Relaxed structures from a DFT study of Cr on W's site at the 1/2⟨111⟩ edge dislocation in W (Im-3m)

They can include metastable forms and reference structures, such as a clean host or a free molecule. Learned potentials proposed many of the starting structures, and made any amorphous part.

The defect in the dipole's cell (CrW608), relaxed in PBEsol with the first 428 atoms held:
609
Lattice="39.8148 0 0 0.4843 31.2347 -2.5757 0 0 7.7272" pbc="T T T"
W 19.298 15.622 -1.289
W 0.711 15.689 -1.291
W 3.355 15.82 -1.294
W 16.659 15.759 -1.286
W 6.01 15.929 -1.294
W 14.012 15.882 -1.284
W 8.679 15.984 -1.291
W 11.351 15.967 -1.287
W 3.272 20.339 -1.292
W 16.762 20.297 -1.286
W 5.967 20.417 -1.292
W 11.377 20.444 -1.288
W 14.076 20.389 -1.286
W 8.672 20.455 -1.29
W 3.152 24.807 -1.289
W 16.925 24.777 -1.291
W 5.909 24.88 -1.291
W 8.663 24.918 -1.29
W 11.415 24.911 -1.289
W 14.168 24.861 -1.289
W 19.92 29.047 -1.291
W 40.011 29.091 -1.287
W 3.028 29.21 -1.289
W 17.08 29.177 -1.29
W 5.849 29.31 -1.29
W 14.257 29.289 -1.29
W 8.653 29.368 -1.291
W 11.45 29.361 -1.29
W 5.374 9.097 -0.057
W 7.901 9.272 -0.063
W 0.574 0.068 -0.001
W 17.627 0.074 -0.002
W 3.426 0.197 -0.001
W 14.772 0.211 -0.003
W 6.273 0.311 -0.003
W 11.928 0.324 0
W 9.102 0.365 -0.002
W 26.237 4.12 -0.001
W 29.012 4.095 0
W 31.789 4.123 0.001
W 23.455 4.192 0
W 34.573 4.195 0
W 20.657 4.295 0.002
W 37.372 4.295 -0.003
W 0.37 4.408 -0.006
W 17.84 4.415 0.005
W 3.21 4.536 -0.01
W 14.991 4.553 0.006
W 6.105 4.687 -0.01
W 12.079 4.715 -0.001
W 9.093 4.819 0
W 23.569 8.638 -0.002
W 26.292 8.576 -0.002
W 29.019 8.553 -0.001
W 31.748 8.574 0.001
W 34.474 8.634 0.002
W 20.855 8.729 0.001
W 37.193 8.722 -0.002
W 18.154 8.838 0.008
W 39.901 8.827 -0.008
W 2.76 8.949 -0.023
W 15.489 8.968 0.026
W 10.375 9.293 0.041
W 37.052 13.234 0.002
W 21.007 13.252 -0.003
W 18.364 13.384 -0.001
W 39.701 13.363 0
W 2.523 13.502 -0.004
W 15.731 13.528 0.002
W 5.157 13.643 -0.005
W 7.801 13.742 -0.004
W 13.098 13.666 0.002
W 10.452 13.753 0
W 18.472 17.949 0.001
W 2.43 18.047 -0.005
W 5.097 18.148 -0.005
W 15.82 18.071 0.002
W 7.779 18.21 -0.003
W 10.468 18.217 0
W 13.151 18.166 0.002
W 18.644 22.481 -0.005
W 2.308 22.552 -0.002
W 5.031 22.632 -0.004
W 15.933 22.578 -0.001
W 7.758 22.681 -0.003
W 10.486 22.687 -0.001
W 13.212 22.651 0
W 18.875 26.91 -0.005
W 2.158 26.983 0
W 16.072 27.02 -0.002
W 4.952 27.076 -0.002
W 7.733 27.134 -0.003
W 10.508 27.145 -0.002
W 13.285 27.104 -0.001
W 21.919 31.124 0
W 36.119 31.087 -0.002
W 38.972 31.217 -0.001
W 12.895 9.13 0.063
W 7.845 6.914 1.249
W 25.276 1.925 1.288
W 28.078 1.872 1.288
W 30.875 1.887 1.288
W 22.458 2.027 1.288
W 33.685 1.962 1.288
W 36.509 2.071 1.286
W 19.623 2.152 1.289
W 39.346 2.193 1.285
W 2.385 2.325 1.284
W 16.77 2.29 1.288
W 13.895 2.44 1.286
W 5.261 2.468 1.286
W 8.141 2.579 1.282
W 11.014 2.568 1.288
W 28.098 6.325 1.287
W 30.85 6.332 1.288
W 22.591 6.436 1.289
W 25.346 6.362 1.287
W 33.605 6.383 1.288
W 19.829 6.534 1.292
W 36.365 6.465 1.286
W 17.058 6.646 1.3
W 39.13 6.564 1.281
W 2.091 6.674 1.271
W 4.908 6.789 1.259
W 14.248 6.765 1.31
W 11.331 6.902 1.325
W 25.418 10.831 1.284
W 28.12 10.79 1.286
W 30.826 10.796 1.288
W 33.528 10.847 1.29
W 22.728 10.913 1.284
W 36.219 10.936 1.29
W 20.054 11.022 1.287
W 38.894 11.047 1.287
W 17.401 11.149 1.293
W 1.731 11.175 1.279
W 4.355 11.326 1.27
W 14.775 11.3 1.302
W 6.958 11.479 1.267
W 9.565 11.543 1.288
W 12.173 11.461 1.306
W 20.178 15.576 1.285
W 1.592 15.734 1.284
W 17.539 15.714 1.289
W 14.896 15.844 1.292
W 4.239 15.86 1.281
W 12.24 15.945 1.29
W 6.899 15.955 1.283
W 9.57 15.986 1.287
W 1.483 20.271 1.284
W 17.653 20.261 1.288
W 4.169 20.369 1.283
W 6.868 20.435 1.285
W 12.278 20.431 1.289
W 14.973 20.361 1.29
W 9.574 20.457 1.287
W 1.309 24.746 1.289
W 17.845 24.745 1.283
W 4.072 24.835 1.286
W 15.086 24.836 1.286
W 6.828 24.898 1.285
W 9.58 24.921 1.286
W 12.332 24.899 1.287
W 20.871 29.001 1.285
W 1.141 29.131 1.288
W 18.025 29.135 1.285
W 3.97 29.246 1.286
W 6.786 29.336 1.285
W 12.383 29.343 1.285
W 15.196 29.255 1.286
W 9.586 29.374 1.285
W 3.644 8.994 2.544
W 6.228 9.16 2.504
W 8.746 9.3 2.54
W 18.579 0.028 2.575
W 1.525 0.112 2.575
W 4.377 0.238 2.574
W 15.724 0.166 2.573
W 7.218 0.338 2.571
W 12.874 0.291 2.574
W 10.042 0.362 2.574
W 27.163 4.106 2.575
W 29.937 4.099 2.576
W 32.716 4.143 2.576
W 24.384 4.164 2.575
W 35.505 4.226 2.575
W 21.591 4.258 2.577
W 38.308 4.331 2.572
W 1.313 4.449 2.568
W 18.781 4.373 2.579
W 15.946 4.505 2.583
W 4.167 4.583 2.566
W 7.089 4.737 2.574
W 13.058 4.661 2.581
W 10.076 4.81 2.566
W 24.476 8.614 2.573
W 27.2 8.563 2.574
W 29.928 8.555 2.576
W 32.656 8.59 2.577
W 21.758 8.696 2.575
W 35.381 8.661 2.577
W 19.052 8.8 2.581
W 38.098 8.755 2.572
W 0.982 8.865 2.564
W 16.375 8.921 2.593
W 13.754 9.07 2.625
W 11.222 9.255 2.642
W 21.891 13.211 2.572
W 19.244 13.339 2.574
W 37.936 13.276 2.577
W 0.766 13.408 2.574
W 16.608 13.479 2.577
W 3.401 13.55 2.571
W 13.976 13.623 2.578
W 6.037 13.683 2.571
W 11.336 13.732 2.577
W 8.685 13.758 2.573
W 19.353 17.905 2.576
W 0.66 17.966 2.572
W 16.705 18.033 2.577
W 3.317 18.084 2.57
W 14.043 18.138 2.578
W 5.99 18.174 2.571
W 8.675 18.219 2.573
W 11.364 18.205 2.576
W 16.838 22.548 2.574
W 3.215 22.581 2.572
W 14.12 22.63 2.576
W 5.939 22.653 2.572
W 8.667 22.688 2.573
W 11.395 22.68 2.575
W 19.814 26.871 2.57
W 40.102 26.911 2.577
W 3.09 27.016 2.574
W 17.005 26.986 2.572
W 5.88 27.1 2.573
W 8.658 27.144 2.573
W 11.433 27.137 2.574
W 14.212 27.08 2.574
W 22.871 31.078 2.576
W 37.07 31.13 2.574
W 20.015 31.216 2.575
W 3.022 6.712 3.841
W 5.87 6.835 3.829
W 5.223 11.382 3.842
W 7.826 11.514 3.846
W 26.212 1.9 3.864
W 29.01 1.869 3.864
W 31.81 1.906 3.864
W 23.399 1.989 3.863
W 34.625 1.996 3.863
W 20.57 2.109 3.864
W 37.454 2.111 3.861
W 0.48 2.236 3.86
W 17.724 2.243 3.864
W 3.342 2.372 3.86
W 14.856 2.39 3.862
W 6.223 2.512 3.862
W 11.973 2.532 3.86
W 9.099 2.584 3.859
W 26.263 6.345 3.862
W 29.015 6.322 3.863
W 31.768 6.345 3.864
W 23.51 6.408 3.863
W 34.524 6.407 3.863
W 20.75 6.499 3.866
W 37.286 6.497 3.86
W 0.238 6.599 3.854
W 17.984 6.607 3.872
W 15.193 6.724 3.884
W 8.96 6.919 3.85
W 12.319 6.864 3.899
W 26.318 10.813 3.861
W 29.022 10.786 3.862
W 31.728 10.808 3.864
W 23.624 10.882 3.859
W 34.427 10.874 3.866
W 20.943 10.983 3.861
W 37.113 10.971 3.865
W 18.283 11.105 3.866
W 39.78 11.088 3.86
W 2.609 11.222 3.852
W 15.648 11.246 3.874
W 13.041 11.413 3.883
W 10.437 11.53 3.874
W 39.646 15.643 3.862
W 18.419 15.668 3.863
W 2.473 15.778 3.858
W 15.778 15.802 3.867
W 5.124 15.897 3.857
W 13.127 15.916 3.867
W 7.788 15.974 3.86
W 10.46 15.981 3.864
W 18.542 20.222 3.863
W 2.377 20.306 3.859
W 15.868 20.331 3.865
W 5.068 20.395 3.859
W 7.77 20.447 3.861
W 13.178 20.412 3.865
W 10.476 20.453 3.863
W 18.767 24.71 3.857
W 2.231 24.778 3.863
W 16.005 24.808 3.861
W 4.99 24.859 3.861
W 7.746 24.911 3.861
W 10.498 24.919 3.862
W 13.25 24.882 3.862
W 39.063 29.049 3.864
W 18.971 29.092 3.86
W 2.086 29.171 3.863
W 16.137 29.217 3.861
W 4.91 29.28 3.861
W 13.319 29.319 3.861
W 7.72 29.356 3.861
W 10.518 29.371 3.861
W 16.676 0.12 5.149
W 5.325 0.277 5.149
W 13.822 0.253 5.149
W 8.161 0.356 5.148
W 36.438 4.259 5.149
W 39.246 4.369 5.146
W 2.259 4.491 5.142
W 5.133 4.634 5.141
W 11.078 4.768 5.137
W 25.384 8.593 5.149
W 39.001 8.79 5.146
W 1.873 8.905 5.135
W 4.513 9.043 5.108
W 7.064 9.223 5.073
W 22.777 13.173 5.147
W 20.125 13.295 5.148
W 1.645 13.455 5.149
W 4.278 13.598 5.146
W 6.918 13.717 5.147
W 1.544 18.008 5.147
W 4.206 18.118 5.146
W 6.884 18.195 5.147
W 17.742 22.515 5.148
W 4.122 22.608 5.147
W 6.848 22.669 5.148
W 17.939 26.949 5.147
W 6.806 27.119 5.148
W 9.583 27.148 5.149
W 15.141 27.052 5.149
W 39.438 0.025 5.15
W 2.475 0.155 5.151
W 10.984 0.347 5.151
W 25.311 4.14 5.151
W 28.088 4.098 5.151
W 30.863 4.108 5.152
W 22.524 4.224 5.152
W 33.644 4.167 5.151
W 19.72 4.334 5.154
W 16.896 4.459 5.158
W 14.028 4.606 5.156
W 8.095 4.783 5.159
W 28.11 8.556 5.15
W 30.838 8.562 5.152
W 33.565 8.611 5.153
W 22.663 8.666 5.15
W 36.287 8.69 5.151
W 19.952 8.763 5.154
W 17.263 8.878 5.163
W 14.616 9.017 5.187
W 12.057 9.2 5.225
W 9.556 9.3 5.156
W 38.819 13.319 5.152
W 17.486 13.431 5.151
W 14.854 13.577 5.154
W 12.218 13.703 5.154
W 9.568 13.762 5.15
W 17.589 17.992 5.153
W 14.932 18.106 5.154
W 9.572 18.221 5.15
W 12.259 18.189 5.153
W 1.403 22.52 5.151
W 15.027 22.606 5.151
W 9.577 22.69 5.15
W 12.304 22.668 5.151
W 1.223 26.947 5.152
W 4.022 27.047 5.15
W 12.358 27.123 5.15
W 23.822 31.034 5.152
W 20.968 31.17 5.151
W 38.021 31.173 5.15
W 27.145 1.883 6.44
W 29.943 1.875 6.44
W 32.746 1.932 6.439
W 24.338 1.955 6.439
W 35.567 2.032 6.438
W 21.515 2.067 6.44
W 18.675 2.197 6.44
W 38.399 2.151 6.436
W 1.431 2.28 6.436
W 15.814 2.339 6.439
W 4.301 2.42 6.437
W 12.933 2.49 6.436
W 7.182 2.55 6.436
W 10.057 2.582 6.439
W 27.181 6.332 6.438
W 29.933 6.325 6.439
W 24.428 6.383 6.439
W 32.686 6.362 6.44
W 35.444 6.435 6.438
W 21.671 6.467 6.441
W 38.208 6.53 6.435
W 1.163 6.636 6.426
W 18.907 6.569 6.446
W 3.961 6.749 6.413
W 6.849 6.882 6.393
W 27.219 10.799 6.437
W 29.924 10.788 6.439
W 32.629 10.825 6.441
W 21.835 10.947 6.436
W 24.52 10.855 6.435
W 35.324 10.903 6.442
W 38.005 11.008 6.439
W 0.849 11.131 6.433
W 19.167 11.063 6.44
W 16.523 11.196 6.447
W 3.483 11.273 6.424
W 6.089 11.435 6.417
W 8.694 11.537 6.429
W 16.128 6.685 6.456
W 13.293 6.811 6.466
W 10.273 6.922 6.451
W 13.906 11.357 6.457
W 11.304 11.501 6.455
W 27.3 19.749 -1.311
W 29.903 19.705 -1.284
W 32.502 19.809 -1.269
W 24.699 19.893 -1.31
W 35.107 19.973 -1.276
W 22.08 20.052 -1.298
W 37.742 20.114 -1.284
W 0.589 20.235 -1.29
W 19.432 20.183 -1.29
W 28.323 24.302 -1.303
W 31.737 24.346 -1.251
W 25.303 24.432 -1.313
W 34.627 24.491 -1.264
W 22.471 24.558 -1.306
W 37.427 24.605 -1.277
W 0.386 24.712 -1.285
W 19.69 24.673 -1.296
W 28.54 28.653 -1.288
W 31.406 28.681 -1.282
W 25.666 28.751 -1.285
W 34.289 28.818 -1.287
W 22.782 28.904 -1.289
W 37.162 28.961 -1.286
W 26.555 22.048 -0.075
W 29.024 13.024 -0.002
W 31.712 13.048 0.001
W 23.664 13.139 -0.005
W 26.338 13.057 -0.004
W 34.389 13.126 0.002
W 26.381 17.544 -0.006
W 29.029 17.485 -0.002
W 31.677 17.53 0.002
W 34.315 17.649 0.003
W 23.747 17.674 -0.005
W 21.114 17.816 -0.002
W 36.948 17.791 0.001
W 39.591 17.924 -0.002
W 29.047 21.934 0.001
W 23.993 22.23 -0.035
W 34.067 22.202 0.039
W 36.713 22.339 0.015
W 21.341 22.367 -0.013
W 39.405 22.452 0.004
W 30.492 26.431 0.003
W 27.528 26.462 0.016
W 24.57 26.636 -0.005
W 33.455 26.604 0.007
W 36.332 26.749 0.008
W 21.701 26.784 -0.008
W 39.162 26.872 0.003
W 27.612 30.893 0
W 30.434 30.882 0.003
W 24.774 30.99 0.001
W 33.267 30.962 0.002
W 31.518 22.016 0.079
W 25.47 15.331 1.281
W 28.136 15.264 1.284
W 30.808 15.271 1.288
W 33.472 15.347 1.291
W 22.819 15.445 1.282
W 36.122 15.467 1.29
W 38.765 15.6 1.287
W 28.166 19.715 1.275
W 30.76 19.748 1.309
W 25.57 19.844 1.269
W 33.361 19.872 1.309
W 22.958 20.004 1.275
W 35.978 20.026 1.297
W 20.318 20.141 1.284
W 38.626 20.156 1.29
W 26.283 24.378 1.252
W 32.716 24.404 1.322
W 23.408 24.518 1.268
W 35.564 24.529 1.308
W 20.614 24.636 1.277
W 38.353 24.642 1.296
W 29.497 28.646 1.293
W 26.626 28.707 1.289
W 32.367 28.722 1.29
W 23.741 28.854 1.287
W 35.249 28.868 1.289
W 38.113 29.005 1.29
W 29.696 24.221 1.36
W 27.481 22.014 2.503
W 24.893 22.183 2.525
W 27.232 13.039 2.572
W 29.92 13.025 2.575
W 24.553 13.107 2.571
W 32.606 13.07 2.578
W 35.279 13.159 2.578
W 27.264 17.516 2.572
W 29.912 17.489 2.574
W 24.624 17.627 2.57
W 32.557 17.565 2.575
W 35.192 17.697 2.578
W 21.992 17.769 2.572
W 37.828 17.836 2.575
Cr 29.854 21.841 2.596
W 32.272 22.105 2.638
W 22.241 22.325 2.557
W 34.914 22.254 2.604
W 19.55 22.444 2.569
W 37.599 22.378 2.585
W 0.494 22.486 2.577
W 28.526 26.41 2.584
W 31.497 26.492 2.583
W 25.539 26.582 2.569
W 22.651 26.739 2.568
W 34.421 26.657 2.585
W 37.278 26.792 2.582
W 28.554 30.877 2.577
W 31.376 30.9 2.58
W 25.723 30.95 2.576
W 34.216 31.001 2.576
W 29.042 19.719 3.847
W 26.438 19.795 3.836
W 23.833 19.953 3.846
W 27.256 24.345 3.83
W 24.351 24.478 3.839
W 21.541 24.597 3.849
W 26.357 15.302 3.858
W 29.026 15.258 3.861
W 31.697 15.29 3.865
W 23.702 15.404 3.857
W 34.356 15.385 3.867
W 21.059 15.532 3.86
W 37.003 15.51 3.865
W 31.635 19.764 3.875
W 34.23 19.927 3.875
W 21.202 20.098 3.856
W 36.858 20.071 3.869
W 39.513 20.196 3.862
W 30.726 24.279 3.895
W 33.676 24.451 3.889
W 36.497 24.567 3.878
W 39.277 24.677 3.868
W 27.585 28.667 3.861
W 30.452 28.655 3.871
W 24.702 28.802 3.864
W 33.329 28.771 3.867
W 36.207 28.916 3.865
W 21.825 28.954 3.862
W 28.128 13.028 5.149
W 25.445 13.08 5.147
W 28.147 17.495 5.145
W 25.503 17.584 5.144
W 22.87 17.721 5.146
W 38.709 17.881 5.149
W 28.238 21.956 5.081
W 25.72 22.12 5.085
W 23.119 22.279 5.124
W 20.447 22.406 5.141
W 23.606 26.69 5.144
W 20.757 26.828 5.145
W 30.817 13.034 5.152
W 33.499 13.095 5.154
W 36.166 13.197 5.154
W 30.795 17.503 5.15
W 33.438 17.602 5.153
W 36.07 17.744 5.152
W 20.235 17.862 5.151
W 30.689 21.952 5.19
W 33.207 22.146 5.197
W 35.823 22.296 5.169
W 38.504 22.416 5.157
W 29.502 26.407 5.153
W 26.517 26.525 5.155
W 32.477 26.545 5.16
W 35.38 26.705 5.16
W 38.222 26.833 5.156
W 26.668 30.918 5.15
W 29.493 30.873 5.153
W 32.32 30.928 5.155
W 35.167 31.043 5.151
W 27.246 15.281 6.434
W 29.917 15.259 6.439
W 32.585 15.317 6.443
W 24.585 15.365 6.433
W 35.24 15.424 6.443
W 21.939 15.488 6.435
W 37.884 15.555 6.44
